Relaxed crystal structures

CuBe4BTe6 (C222), relaxed in r2SCAN+rVV10:
{"group": "C222", "cell": {"a": 16.63, "b": 5.642, "c": 5.643}, "sites": [["Cu", "2a", 0, 0, 0], ["B", "2c", 0.5, 0, 0.5], ["Be", "4e", 0.3367, 0, 0], ["Be", "4f", 0.1671, 0, 0.5], ["Te", "8l", 0.0814, 0.2644, 0.2665], ["Te", "4k", 0.25, 0.25, 0.7618]]}
